Relaxed surfaces of CaNa2Mn2SiV2O12 (I41/acd)

Miller indices refer to the conventional cell with roughly a = 12.0 Å, c = 12.7 Å. A slab's termination, or an adsorbate's site, needn't be the most stable one. Unless it was free, the lattice is the bulk crystal's, which may come from another functional.

A (110) slab (4 Ca, 8 Mn, 8 Na, 48 O, 4 Si and 8 V atoms, net moment 4 μB), relaxed in r2SCAN with the first 36 atoms held:
80
Lattice="10.5625 0 0 -3.1222 10.0905 0 0 0 23.5213" pbc="T T F"
O 0.783 2.678 8.893
O 1.376 7.412 8.893
O 6.698 3.61 8.979
O 6.024 6.48 8.979
V 4.394 0.654 9.405
V -2.235 9.436 9.405
O 8.746 1.978 9.548
O 3.453 2.108 9.505
Na 4.543 4.439 9.486
Na 8.179 5.652 9.486
O -1.294 7.982 9.505
O 3.976 8.112 9.548
O 6.055 0.884 9.683
O 6.667 9.207 9.683
O 2.362 4.593 10.41
O -0.203 5.498 10.41
Mn 1.86 2.523 10.508
Mn 7.141 2.523 10.508
Mn 0.299 7.568 10.508
Mn 5.58 7.568 10.508
O 1.358 0.453 10.606
O 0.801 9.638 10.606
O 8.228 4.161 11.332
O 4.494 5.929 11.332
Na 9.74 0.607 11.53
O 0.267 2.937 11.51
O 5.537 3.067 11.467
O 7.185 7.024 11.467
O 1.892 7.154 11.51
Na 2.982 9.484 11.53
V -0.674 4.391 11.61
V 2.833 5.7 11.61
O 7.585 1.435 12.036
O 5.136 8.656 12.036
O 2.937 2.367 12.122
O -0.778 7.723 12.122
O 7.867 4.099 6.195
O 0.75 4.088 6.311
Mn -0.854 4.613 6.421
O -0.826 6.263 6.488
Mn 5.47 0.329 6.642
O 6.07 2.101 6.569
Na 1.236 1.804 6.724
O 5.658 7.755 6.651
O 5.43 4.826 6.8
O 9.516 1.692 7.15
V 6.636 3.565 7.195
O 3.155 8.832 7.243
Na -0.437 8.254 7.357
V 5.216 6.43 7.475
O 3.981 0.081 7.818
O 3.434 6.282 7.813
O -2.06 9.924 7.829
Ca 5.366 9.93 7.98
O -1.099 4.198 8.189
Si 2.895 7.743 8.417
Si -0.799 2.588 8.452
Ca 1.118 5.049 8.458
Ca 2.673 0.008 12.564
Si 4.456 2.697 12.599
Si -2.359 7.628 12.564
O -2.665 9.236 12.828
Ca 6.926 4.88 13.036
O 4.993 1.236 13.205
O -0.498 4.877 13.187
O 2.421 5.132 13.2
V 6.777 1.382 13.54
Na 1.13 3.217 13.657
O 4.716 3.787 13.772
V 5.084 8.613 13.821
O 7.955 6.731 13.865
O 3.87 9.869 14.212
Na -0.32 6.84 14.29
O 7.221 2.705 14.367
Mn 3.914 5.38 14.37
O 4.525 7.148 14.45
O 0.781 1.211 14.491
Mn -2.414 9.653 14.592
O -0.817 9.111 14.708
O 6.308 9.164 14.826

A (110) slab (4 Ca, 8 Mn, 8 Na, 48 O, 4 Si and 8 V atoms, net moment 4.1 μB), relaxed in r2SCAN with the first 22 atoms held:
80
Lattice="10.5625 0 0 -3.1222 10.0905 0 0 0 23.5213" pbc="T T F"
O 7.867 4.099 6.195
O 0.75 4.088 6.311
Mn -0.854 4.613 6.421
O -0.826 6.263 6.488
Mn 5.47 0.329 6.642
O 6.07 2.101 6.569
Na 1.236 1.804 6.724
O 5.658 7.755 6.651
O 5.43 4.826 6.8
O 9.516 1.692 7.15
V 6.636 3.565 7.195
O 3.155 8.832 7.243
Na -0.437 8.254 7.357
V 5.216 6.43 7.475
O 3.981 0.081 7.818
O 3.434 6.282 7.813
O -2.06 9.924 7.829
Ca 5.366 9.93 7.98
O -1.099 4.198 8.189
Si 2.895 7.743 8.417
Si -0.799 2.588 8.452
Ca 1.118 5.049 8.458
O 0.795 2.708 8.914
O 6.844 3.643 8.879
O 1.363 7.432 8.855
O 5.967 6.371 8.983
V 4.377 0.797 9.341
O 6.086 0.988 9.373
O 3.485 2.288 9.401
O -1.285 7.931 9.437
V -2.25 9.386 9.384
Na 8.153 5.703 9.511
O 8.819 1.889 9.621
O 3.982 8.174 9.595
Na 4.692 4.375 9.66
O 6.588 9.087 9.724
O 2.477 4.778 10.343
Mn 7.205 2.436 10.415
O 1.409 0.455 10.503
Mn 1.921 2.559 10.451
Mn 0.253 7.621 10.49
O -0.155 5.487 10.551
Mn 5.585 7.605 10.611
O 0.908 9.828 10.628
O 5.626 3.041 11.238
O 7.192 6.997 11.341
Na 3.119 9.367 11.329
O 8.252 3.924 11.359
O 1.846 7.397 11.506
Na 9.794 0.732 11.644
O 0.417 2.876 11.563
V -0.632 4.266 11.647
V 2.715 5.92 11.589
O 4.425 6.229 11.627
O -0.788 7.762 12.031
O 7.495 1.174 12.065
O 3.063 2.514 12.072
Si 4.612 2.805 12.478
Si 8.182 7.625 12.489
Ca 2.727 0.142 12.605
O 5.204 8.617 12.601
O -2.682 9.216 12.797
O 5.029 1.38 13.24
O -0.612 4.731 13.247
O 2.376 5.314 13.156
Ca 7.342 4.674 13.33
O 4.956 3.989 13.525
V 6.785 1.281 13.611
Na 1.355 3.277 13.697
O 8.015 6.729 13.797
Mn 4.212 5.708 13.881
Na -0.191 6.847 14.146
O 1.115 1.171 14.198
V 5.103 8.691 14.282
O 7.375 2.61 14.355
Mn -2.303 9.639 14.531
O -0.714 9.049 14.617
O 3.812 9.923 14.553
O 4.59 7.218 14.952
O 6.461 9.31 15.08

A (110) slab with OH added as an adsorbate (4 Ca, 1 H, 8 Mn, 8 Na, 49 O, 4 Si and 8 V atoms, net moment 5 μB), relaxed in r2SCAN with the first 22 atoms held:
82
Lattice="10.5625 0 0 -3.1222 10.0905 0 0 0 23.5213" pbc="T T F"
O 7.867 4.099 6.195
O 0.75 4.088 6.311
Mn -0.854 4.613 6.421
O -0.826 6.263 6.488
Mn 5.47 0.329 6.642
O 6.07 2.101 6.569
Na 1.236 1.804 6.724
O 5.658 7.755 6.651
O 5.43 4.826 6.8
O 9.516 1.692 7.15
V 6.636 3.565 7.195
O 3.155 8.832 7.243
Na -0.437 8.254 7.357
V 5.216 6.43 7.475
O 3.981 0.081 7.818
O 3.434 6.282 7.813
O -2.06 9.924 7.829
Ca 5.366 9.93 7.98
O -1.099 4.198 8.189
Si 2.895 7.743 8.417
Si -0.799 2.588 8.452
Ca 1.118 5.049 8.458
O 0.796 2.71 8.916
O 6.838 3.642 8.881
O 1.365 7.43 8.862
O 5.964 6.371 8.988
V 4.374 0.794 9.343
O 6.086 0.983 9.389
O 3.49 2.289 9.404
O -1.284 7.927 9.438
V -2.252 9.38 9.378
Na 8.156 5.707 9.517
O 8.819 1.885 9.618
O 3.982 8.168 9.597
Na 4.702 4.368 9.684
O 6.588 9.094 9.708
O 2.477 4.768 10.347
Mn 7.21 2.428 10.414
O 1.401 0.463 10.488
Mn 1.926 2.557 10.453
Mn 0.246 7.613 10.504
O -0.151 5.487 10.56
Mn 5.592 7.603 10.6
O 0.892 9.825 10.624
O 5.636 3.025 11.265
O 8.254 3.916 11.341
O 7.185 7.026 11.337
Na 3.101 9.373 11.32
O 1.85 7.395 11.508
Na 9.82 0.714 11.639
O 0.427 2.878 11.566
V -0.63 4.26 11.647
V 2.714 5.914 11.59
O 4.423 6.204 11.638
O -0.8 7.772 12.046
O 7.53 1.162 12.066
O 3.07 2.463 12.085
Ca 2.603 0.079 12.543
Si 4.616 2.751 12.498
Si 8.151 7.676 12.519
O 5.196 8.599 12.546
O -2.683 9.242 12.843
O -0.616 4.712 13.249
O 2.37 5.309 13.16
O 5.074 1.332 13.251
Ca 7.306 4.67 13.285
V 6.833 1.268 13.612
O 4.935 3.937 13.553
Na 1.366 3.33 13.708
O 7.982 6.696 13.768
Mn 4.199 5.661 13.88
O 1.085 1.213 14.116
Na -0.299 6.802 14.206
V 5.19 8.659 14.221
O 7.403 2.616 14.334
O 3.966 9.923 14.57
O -0.818 9.029 14.657
Mn -2.271 9.813 14.777
O 4.623 7.213 14.877
O 6.597 9.176 15.058
O 0.952 0.111 16.527
H 0.065 0.033 16.9

A (110) slab with OH added as an adsorbate (4 Ca, 1 H, 8 Mn, 8 Na, 49 O, 4 Si and 8 V atoms, net moment 5 μB), relaxed in r2SCAN with the first 22 atoms held:
82
Lattice="10.5625 0 0 -3.1222 10.0905 0 0 0 23.5213" pbc="T T F"
O 7.867 4.099 6.195
O 0.75 4.088 6.311
Mn -0.854 4.613 6.421
O -0.826 6.263 6.488
Mn 5.47 0.329 6.642
O 6.07 2.101 6.569
Na 1.236 1.804 6.724
O 5.658 7.755 6.651
O 5.43 4.826 6.8
O 9.516 1.692 7.15
V 6.636 3.565 7.195
O 3.155 8.832 7.243
Na -0.437 8.254 7.357
V 5.216 6.43 7.475
O 3.981 0.081 7.818
O 3.434 6.282 7.813
O -2.06 9.924 7.829
Ca 5.366 9.93 7.98
O -1.099 4.198 8.189
Si 2.895 7.743 8.417
Si -0.799 2.588 8.452
Ca 1.118 5.049 8.458
O 0.798 2.71 8.908
O 6.833 3.626 8.893
O 1.364 7.438 8.859
O 5.981 6.359 8.975
V 4.355 0.791 9.349
O 6.05 0.994 9.408
O 3.494 2.302 9.412
O -1.281 7.936 9.446
V -2.255 9.377 9.378
Na 8.19 5.724 9.494
O 8.811 1.89 9.613
O 3.987 8.174 9.59
Na 4.692 4.357 9.658
O 6.58 9.073 9.718
Mn 7.224 2.479 10.427
Mn 1.921 2.563 10.449
O 2.515 4.803 10.373
O 1.394 0.463 10.483
O -0.108 5.522 10.52
Mn 0.264 7.619 10.51
Mn 5.589 7.604 10.594
O 0.879 9.821 10.635
O 8.301 4.001 11.318
Na 3.111 9.416 11.306
O 5.673 3.163 11.353
O 7.176 7.009 11.358
O 0.431 2.888 11.549
O 1.89 7.417 11.495
Na 9.827 0.735 11.638
V -0.583 4.315 11.643
V 2.774 5.955 11.604
O 4.495 6.249 11.643
O 7.544 1.228 11.993
O -0.79 7.784 12.05
O 3.067 2.454 12.076
Ca 2.592 0.079 12.542
Si 4.587 2.802 12.523
Si 8.162 7.678 12.524
O 5.16 8.679 12.611
O -2.687 9.241 12.843
Ca 7.008 4.848 12.963
O 5.107 1.389 13.247
O -0.463 4.782 13.217
O 2.386 5.362 13.166
V 6.876 1.41 13.557
O 4.788 3.986 13.608
Na 1.383 3.34 13.679
O 7.988 6.667 13.746
O 1.068 1.218 14.109
O 7.365 2.84 14.15
Mn 4.095 5.685 14.091
Na -0.354 6.79 14.27
V 5.151 8.749 14.273
O 7.23 0.078 14.628
O -0.832 9.039 14.674
Mn -2.285 9.821 14.783
O 4.446 7.347 14.914
O 6.622 9.098 15.088
O 0.905 0.175 16.524
H -3.07 10.031 16.908

A (110) slab with O added as an adsorbate (4 Ca, 8 Mn, 8 Na, 49 O, 4 Si and 8 V atoms, net moment 4.1 μB), relaxed in r2SCAN with the first 22 atoms held:
81
Lattice="10.5625 0 0 -3.1222 10.0905 0 0 0 23.5213" pbc="T T F"
O 7.867 4.099 6.195
O 0.75 4.088 6.311
Mn -0.854 4.613 6.421
O -0.826 6.263 6.488
Mn 5.47 0.329 6.642
O 6.07 2.101 6.569
Na 1.236 1.804 6.724
O 5.658 7.755 6.651
O 5.43 4.826 6.8
O 9.516 1.692 7.15
V 6.636 3.565 7.195
O 3.155 8.832 7.243
Na -0.437 8.254 7.357
V 5.216 6.43 7.475
O 3.981 0.081 7.818
O 3.434 6.282 7.813
O -2.06 9.924 7.829
Ca 5.366 9.93 7.98
O -1.099 4.198 8.189
Si 2.895 7.743 8.417
Si -0.799 2.588 8.452
Ca 1.118 5.049 8.458
O 0.796 2.712 8.909
O 6.839 3.637 8.882
O 1.364 7.435 8.858
O 5.974 6.364 8.977
V 4.368 0.802 9.34
O 6.071 1 9.38
O 3.492 2.305 9.404
V -2.249 9.388 9.385
Na 8.167 5.711 9.503
O -1.28 7.939 9.454
O 8.813 1.888 9.616
O 3.989 8.176 9.59
Na 4.691 4.377 9.662
O 6.592 9.072 9.732
Mn 7.209 2.454 10.417
Mn 1.923 2.575 10.445
O 2.486 4.79 10.357
O 1.413 0.473 10.483
O -0.137 5.493 10.549
Mn 0.268 7.625 10.502
Mn 5.586 7.594 10.613
O 0.903 9.836 10.63
O 5.651 3.112 11.285
O 8.264 3.953 11.318
Na 3.117 9.384 11.321
O 7.19 6.951 11.369
O 1.869 7.403 11.505
Na 9.796 0.724 11.646
O 0.419 2.867 11.556
V -0.622 4.267 11.637
V 2.732 5.926 11.609
O 4.439 6.242 11.635
O 7.5 1.195 12.024
O 3.06 2.519 12.067
O -0.763 7.771 12.051
Si 4.597 2.834 12.491
Si 8.189 7.65 12.48
Ca 2.665 0.173 12.558
O 5.191 8.651 12.611
O -2.676 9.223 12.753
O 5.042 1.408 13.231
O -0.607 4.713 13.237
Ca 7.23 4.784 13.184
O 2.355 5.321 13.174
V 6.801 1.345 13.576
O 4.886 4.02 13.555
Na 1.325 3.218 13.72
O 8.041 6.779 13.814
Mn 4.119 5.696 14.02
O 1.197 1.073 14.173
Na -0.205 6.725 14.176
O 7.363 2.718 14.252
V 5.107 8.745 14.282
O -0.507 8.97 14.632
Mn -2.295 9.556 14.603
O 3.873 10.02 14.567
O 4.556 7.28 14.945
O 6.49 9.329 15.083
O -1.113 9.161 15.927

A (110) slab with O added as an adsorbate (4 Ca, 8 Mn, 8 Na, 49 O, 4 Si and 8 V atoms, net moment 6 μB), relaxed in r2SCAN with the first 22 atoms held:
81
Lattice="10.5625 0 0 -3.1222 10.0905 0 0 0 23.5213" pbc="T T F"
O 7.867 4.099 6.195
O 0.75 4.088 6.311
Mn -0.854 4.613 6.421
O -0.826 6.263 6.488
Mn 5.47 0.329 6.642
O 6.07 2.101 6.569
Na 1.236 1.804 6.724
O 5.658 7.755 6.651
O 5.43 4.826 6.8
O 9.516 1.692 7.15
V 6.636 3.565 7.195
O 3.155 8.832 7.243
Na -0.437 8.254 7.357
V 5.216 6.43 7.475
O 3.981 0.081 7.818
O 3.434 6.282 7.813
O -2.06 9.924 7.829
Ca 5.366 9.93 7.98
O -1.099 4.198 8.189
Si 2.895 7.743 8.417
Si -0.799 2.588 8.452
Ca 1.118 5.049 8.458
O 0.784 2.704 8.931
O 6.81 3.644 8.889
O 1.366 7.422 8.86
O 5.921 6.388 9.024
V 4.349 0.773 9.363
O 6.045 0.985 9.41
O 3.485 2.281 9.443
O -1.283 7.895 9.425
V -2.233 9.377 9.374
Na 8.168 5.685 9.526
O 8.787 1.887 9.587
O 3.975 8.166 9.584
O 6.642 9.094 9.638
Na 4.671 4.359 9.777
Mn 7.202 2.452 10.419
O 2.415 4.692 10.402
O 1.377 0.442 10.547
Mn 1.932 2.53 10.491
Mn 0.231 7.636 10.506
O -0.134 5.504 10.589
Mn 5.567 7.551 10.586
O 0.857 9.8 10.639
O 8.304 3.921 11.332
O 7.136 6.823 11.323
Na 3.078 9.351 11.317
Na 9.77 0.706 11.446
O 5.68 3.076 11.377
O 1.8 7.37 11.533
O 0.447 2.831 11.598
V 2.622 5.853 11.648
V -0.59 4.25 11.667
O 4.317 6.086 11.676
O 7.572 1.197 11.941
O -0.901 7.876 12.037
O 3.119 2.371 12.162
O 5.138 8.587 12.154
Si 8.094 7.542 12.467
Ca 2.449 0.066 12.64
Si 4.652 2.704 12.599
O 7.454 9.008 12.8
Ca 7.177 4.652 13.165
O 5.225 1.301 13.319
O -0.524 4.694 13.253
O 2.334 5.325 13.263
V 7.017 1.258 13.544
O 4.879 3.915 13.657
O 8.059 6.57 13.723
Na 1.383 3.286 13.752
Mn 4.219 5.725 13.843
V 5.771 8.71 13.806
O 1.111 1.154 14.242
O 7.556 2.638 14.222
Na -0.302 6.774 14.193
O 4.521 9.925 14.327
O 5.245 7.249 14.429
O -0.899 8.99 14.762
O 6.92 9.254 15.199
Mn -2.098 9.975 15.32
O 1.283 0.431 16.766

A (110) slab with O2H added as an adsorbate (4 Ca, 1 H, 8 Mn, 8 Na, 50 O, 4 Si and 8 V atoms, net moment 5 μB), relaxed in r2SCAN with the first 22 atoms held:
83
Lattice="10.5625 0 0 -3.1222 10.0905 0 0 0 23.5213" pbc="T T F"
O 7.867 4.099 6.195
O 0.75 4.088 6.311
Mn -0.854 4.613 6.421
O -0.826 6.263 6.488
Mn 5.47 0.329 6.642
O 6.07 2.101 6.569
Na 1.236 1.804 6.724
O 5.658 7.755 6.651
O 5.43 4.826 6.8
O 9.516 1.692 7.15
V 6.636 3.565 7.195
O 3.155 8.832 7.243
Na -0.437 8.254 7.357
V 5.216 6.43 7.475
O 3.981 0.081 7.818
O 3.434 6.282 7.813
O -2.06 9.924 7.829
Ca 5.366 9.93 7.98
O -1.099 4.198 8.189
Si 2.895 7.743 8.417
Si -0.799 2.588 8.452
Ca 1.118 5.049 8.458
O 0.796 2.709 8.915
O 6.833 3.638 8.885
O 1.364 7.434 8.858
O 5.967 6.369 8.986
V 4.365 0.793 9.346
O 6.07 0.994 9.403
O 3.494 2.296 9.408
O -1.287 7.927 9.439
V -2.255 9.378 9.378
Na 8.166 5.714 9.508
O 8.813 1.883 9.613
O 3.981 8.17 9.597
Na 4.702 4.368 9.683
O 6.584 9.083 9.714
Mn 7.215 2.448 10.419
O 2.494 4.781 10.352
O 1.399 0.458 10.489
Mn 1.926 2.56 10.452
O -0.127 5.502 10.547
Mn 0.252 7.621 10.503
Mn 5.588 7.605 10.606
O 0.886 9.825 10.629
O 5.664 3.095 11.314
O 8.277 3.951 11.308
Na 3.105 9.391 11.32
O 7.178 7.017 11.356
O 1.859 7.408 11.502
Na 9.816 0.715 11.633
O 0.431 2.875 11.561
V -0.61 4.277 11.64
V 2.728 5.931 11.592
O 4.441 6.224 11.655
O 7.54 1.186 12.033
O -0.798 7.786 12.045
O 3.073 2.458 12.079
Ca 2.604 0.085 12.55
Si 4.607 2.775 12.513
Si 8.156 7.685 12.524
O 5.188 8.633 12.575
O -2.682 9.252 12.848
Ca 7.188 4.745 13.139
O -0.574 4.732 13.231
O 2.359 5.328 13.155
O 5.093 1.358 13.25
V 6.858 1.331 13.588
O 4.862 3.963 13.581
Na 1.376 3.321 13.683
O 7.993 6.691 13.762
Mn 4.152 5.687 13.947
O 1.093 1.214 14.171
O 7.393 2.721 14.247
Na -0.302 6.792 14.203
V 5.181 8.698 14.249
O 4.039 10.038 14.602
O -0.816 9.021 14.666
Mn -2.274 9.794 14.781
O 4.533 7.279 14.893
O 6.62 9.121 15.082
O 0.838 0.045 16.553
O 2.068 0.654 16.974
H 1.722 1.247 17.656

A (110) slab with O2H added as an adsorbate (4 Ca, 1 H, 8 Mn, 8 Na, 50 O, 4 Si and 8 V atoms, net moment 5 μB), relaxed in r2SCAN with the first 22 atoms held:
83
Lattice="10.5625 0 0 -3.1222 10.0905 0 0 0 23.5213" pbc="T T F"
O 7.867 4.099 6.195
O 0.75 4.088 6.311
Mn -0.854 4.613 6.421
O -0.826 6.263 6.488
Mn 5.47 0.329 6.642
O 6.07 2.101 6.569
Na 1.236 1.804 6.724
O 5.658 7.755 6.651
O 5.43 4.826 6.8
O 9.516 1.692 7.15
V 6.636 3.565 7.195
O 3.155 8.832 7.243
Na -0.437 8.254 7.357
V 5.216 6.43 7.475
O 3.981 0.081 7.818
O 3.434 6.282 7.813
O -2.06 9.924 7.829
Ca 5.366 9.93 7.98
O -1.099 4.198 8.189
Si 2.895 7.743 8.417
Si -0.799 2.588 8.452
Ca 1.118 5.049 8.458
O 0.794 2.71 8.92
O 6.839 3.644 8.881
O 1.365 7.43 8.864
O 5.966 6.372 8.988
V 4.375 0.795 9.343
O 6.09 0.98 9.379
O 3.487 2.287 9.404
O -1.281 7.927 9.44
V -2.249 9.381 9.379
Na 8.155 5.704 9.521
O 8.819 1.886 9.62
O 3.985 8.169 9.594
Na 4.699 4.367 9.685
O 6.589 9.1 9.71
Mn 7.205 2.423 10.412
O 2.472 4.766 10.351
O 1.409 0.463 10.486
Mn 1.926 2.557 10.457
Mn 0.247 7.616 10.505
O -0.161 5.479 10.568
Mn 5.6 7.603 10.595
O 0.898 9.825 10.625
O 5.622 2.997 11.248
O 7.193 7.033 11.328
Na 3.105 9.366 11.316
O 8.244 3.904 11.356
O 1.848 7.393 11.51
Na 9.808 0.704 11.617
O 0.424 2.872 11.575
V 2.713 5.913 11.591
O 4.421 6.206 11.632
V -0.639 4.251 11.652
O 7.521 1.151 12.072
O 3.07 2.466 12.09
O -0.796 7.773 12.052
Ca 2.61 0.082 12.548
Si 4.621 2.748 12.497
Si 8.152 7.684 12.514
O 5.217 8.594 12.541
O -2.677 9.253 12.836
O 2.377 5.314 13.165
O 5.07 1.33 13.261
O -0.63 4.706 13.256
Ca 7.346 4.651 13.337
O 4.959 3.939 13.541
V 6.828 1.244 13.62
Na 1.368 3.331 13.709
O 7.974 6.702 13.763
Mn 4.221 5.667 13.859
O 1.151 1.215 14.146
Na -0.285 6.791 14.19
V 5.225 8.655 14.216
O 7.407 2.58 14.354
O 3.963 9.882 14.561
O -0.821 8.988 14.696
Mn -2.25 9.816 14.789
O 4.684 7.2 14.872
O 6.61 9.214 15.085
O 1.09 0.065 16.554
H 9.85 0.332 17.008
O 0.042 0.941 16.956

A (110) slab with O2H added as an adsorbate (4 Ca, 1 H, 8 Mn, 8 Na, 50 O, 4 Si and 8 V atoms, net moment 5 μB), relaxed in r2SCAN with the first 22 atoms held:
83
Lattice="10.5625 0 0 -3.1222 10.0905 0 0 0 23.5213" pbc="T T F"
O 7.867 4.099 6.195
O 0.75 4.088 6.311
Mn -0.854 4.613 6.421
O -0.826 6.263 6.488
Mn 5.47 0.329 6.642
O 6.07 2.101 6.569
Na 1.236 1.804 6.724
O 5.658 7.755 6.651
O 5.43 4.826 6.8
O 9.516 1.692 7.15
V 6.636 3.565 7.195
O 3.155 8.832 7.243
Na -0.437 8.254 7.357
V 5.216 6.43 7.475
O 3.981 0.081 7.818
O 3.434 6.282 7.813
O -2.06 9.924 7.829
Ca 5.366 9.93 7.98
O -1.099 4.198 8.189
Si 2.895 7.743 8.417
Si -0.799 2.588 8.452
Ca 1.118 5.049 8.458
O 0.798 2.711 8.909
O 6.833 3.627 8.893
O 1.365 7.438 8.861
O 5.982 6.358 8.973
V 4.355 0.791 9.349
O 6.05 0.995 9.409
O 3.494 2.302 9.412
O -1.279 7.939 9.448
V -2.255 9.379 9.379
Na 8.19 5.723 9.493
O 8.811 1.89 9.613
O 3.989 8.176 9.588
Na 4.694 4.359 9.663
O 6.581 9.072 9.718
Mn 7.226 2.478 10.428
O 2.514 4.802 10.375
O 1.394 0.466 10.483
Mn 1.923 2.566 10.45
O -0.11 5.524 10.519
Mn 0.266 7.619 10.512
Mn 5.591 7.602 10.59
O 0.879 9.821 10.635
O 8.303 3.998 11.318
Na 3.113 9.414 11.306
O 5.675 3.161 11.355
O 7.179 7.002 11.35
O 1.892 7.415 11.497
Na 9.831 0.743 11.642
O 0.433 2.893 11.55
V -0.583 4.318 11.643
V 2.778 5.954 11.606
O 4.498 6.248 11.631
O 7.545 1.224 11.997
O 3.069 2.452 12.075
O -0.788 7.781 12.055
Ca 2.591 0.077 12.536
Si 4.589 2.799 12.524
Si 8.159 7.675 12.518
O 5.163 8.673 12.619
O -2.692 9.237 12.829
Ca 7.01 4.844 12.965
O 5.107 1.386 13.249
O -0.466 4.787 13.217
O 2.391 5.361 13.169
V 6.877 1.405 13.56
O 4.789 3.984 13.609
Na 1.374 3.348 13.689
O 7.979 6.668 13.743
O 1.067 1.223 14.085
Mn 4.089 5.674 14.116
O 7.362 2.835 14.151
Na -0.37 6.785 14.283
V 5.154 8.745 14.279
O 7.23 0.07 14.633
O -0.851 9.032 14.711
Mn -2.294 9.834 14.769
O 4.454 7.341 14.921
O 6.621 9.114 15.104
O 1.029 0.163 16.52
O -0.058 1.026 16.853
H 9.799 0.387 17.037

A (110) slab with OH added as an adsorbate (4 Ca, 1 H, 8 Mn, 8 Na, 49 O, 4 Si and 8 V atoms, net moment 5 μB), relaxed in r2SCAN with the first 22 atoms held:
82
Lattice="10.5625 0 0 -3.1222 10.0905 0 0 0 23.5213" pbc="T T F"
O 7.867 4.099 6.195
O 0.75 4.088 6.311
Mn -0.854 4.613 6.421
O -0.826 6.263 6.488
Mn 5.47 0.329 6.642
O 6.07 2.101 6.569
Na 1.236 1.804 6.724
O 5.658 7.755 6.651
O 5.43 4.826 6.8
O 9.516 1.692 7.15
V 6.636 3.565 7.195
O 3.155 8.832 7.243
Na -0.437 8.254 7.357
V 5.216 6.43 7.475
O 3.981 0.081 7.818
O 3.434 6.282 7.813
O -2.06 9.924 7.829
Ca 5.366 9.93 7.98
O -1.099 4.198 8.189
Si 2.895 7.743 8.417
Si -0.799 2.588 8.452
Ca 1.118 5.049 8.458
O 1.343 7.417 8.838
O 0.788 2.71 8.941
O 6.824 3.658 8.878
O 5.968 6.362 8.989
V 4.381 0.802 9.334
O 6.09 1.024 9.397
O 3.487 2.283 9.432
V -2.225 9.411 9.392
Na 8.157 5.706 9.541
O -1.283 7.925 9.486
O 8.801 1.883 9.607
O 3.931 8.157 9.597
Na 4.692 4.345 9.652
O 6.657 9.156 9.724
O 2.499 4.765 10.318
Mn 7.195 2.433 10.411
O 1.451 0.479 10.537
Mn 1.919 2.557 10.48
Mn 0.278 7.64 10.488
O 0.927 9.817 10.614
O -0.117 5.48 10.688
Mn 5.642 7.56 10.668
O 5.63 3.048 11.305
O 8.239 3.864 11.308
Na 3.14 9.368 11.273
O 7.341 6.799 11.524
O 1.87 7.439 11.483
Na 9.786 0.77 11.554
O 0.435 2.842 11.609
V 2.54 5.865 11.628
V -0.66 4.194 11.688
O 7.534 1.1 12.066
O 3.058 2.446 12.147
O 4.174 5.993 12.135
O -0.688 7.851 12.133
Ca 2.73 0.08 12.485
Si 4.618 2.738 12.533
Si -2.272 7.569 12.582
O 5.128 8.476 12.598
O -2.729 9.19 12.748
O 1.913 5.27 13.106
O 5.077 1.292 13.238
Ca 7.267 4.812 13.234
O -0.779 4.568 13.301
V 6.848 1.237 13.605
O 4.902 3.909 13.623
O 8.241 6.761 13.949
Na 1.195 3.233 13.986
Mn 3.709 5.328 13.974
O -0.126 1.29 14.105
Na -0.014 6.539 14.067
V 5.003 8.474 14.249
O 7.343 2.639 14.261
Mn -2.779 9.863 14.398
O 3.954 9.879 14.599
O 4.328 7.024 14.766
O -1.183 9.794 14.757
O 6.52 8.848 15.089
O 2.847 4.535 15.391
H 3.467 4.181 16.037

A (110) slab with O added as an adsorbate (4 Ca, 8 Mn, 8 Na, 49 O, 4 Si and 8 V atoms, net moment 2 μB), relaxed in r2SCAN with the first 22 atoms held:
81
Lattice="10.5625 0 0 -3.1222 10.0905 0 0 0 23.5213" pbc="T T F"
O 7.867 4.099 6.195
O 0.75 4.088 6.311
Mn -0.854 4.613 6.421
O -0.826 6.263 6.488
Mn 5.47 0.329 6.642
O 6.07 2.101 6.569
Na 1.236 1.804 6.724
O 5.658 7.755 6.651
O 5.43 4.826 6.8
O 9.516 1.692 7.15
V 6.636 3.565 7.195
O 3.155 8.832 7.243
Na -0.437 8.254 7.357
V 5.216 6.43 7.475
O 3.981 0.081 7.818
O 3.434 6.282 7.813
O -2.06 9.924 7.829
Ca 5.366 9.93 7.98
O -1.099 4.198 8.189
Si 2.895 7.743 8.417
Si -0.799 2.588 8.452
Ca 1.118 5.049 8.458
O 0.79 2.705 8.923
O 6.827 3.636 8.889
O 6.021 6.358 8.943
O 1.368 7.434 8.863
V 4.354 0.781 9.361
O 6.05 1.021 9.441
O 3.486 2.28 9.447
V -2.241 9.388 9.387
Na 8.187 5.692 9.486
O -1.262 7.949 9.459
O 8.799 1.9 9.623
O 4.017 8.194 9.556
Na 4.713 4.353 9.663
O 6.599 9.07 9.721
O 2.482 4.758 10.334
O 1.398 0.467 10.509
Mn 7.214 2.473 10.455
Mn 1.902 2.566 10.476
O -0.156 5.49 10.538
Mn 0.286 7.596 10.511
Mn 5.614 7.582 10.555
O 0.891 9.804 10.648
O 7.216 6.926 11.298
Na 3.122 9.354 11.287
O 5.667 3.162 11.405
O 8.267 3.923 11.398
O 4.52 6.157 11.382
V 2.841 5.896 11.547
O 1.932 7.346 11.474
O 0.416 2.881 11.586
Na 9.8 0.764 11.683
V -0.608 4.291 11.679
O 7.462 1.132 12.055
O 3.036 2.491 12.098
O -0.757 7.745 12.051
Si 8.2 7.56 12.449
Si 4.555 2.812 12.539
O 5.145 8.531 12.501
Ca 2.644 0.124 12.605
O -2.735 9.14 12.729
Ca 7.033 4.757 13.146
O 2.415 5.237 13.096
O -0.512 4.781 13.249
O 4.998 1.391 13.277
V 6.761 1.23 13.599
O 4.779 4.035 13.629
O 8.009 6.659 13.747
Na 1.192 3.28 13.948
O 0.83 1.107 14.143
V 4.958 8.44 14.156
O 7.3 2.608 14.288
Na -0.306 6.823 14.303
Mn 3.613 5.174 14.488
Mn -2.466 9.56 14.478
O 3.788 9.791 14.465
O 4.466 6.824 14.605
O -0.851 9.073 14.629
O 6.323 8.954 14.986
O 2.553 4.597 15.552
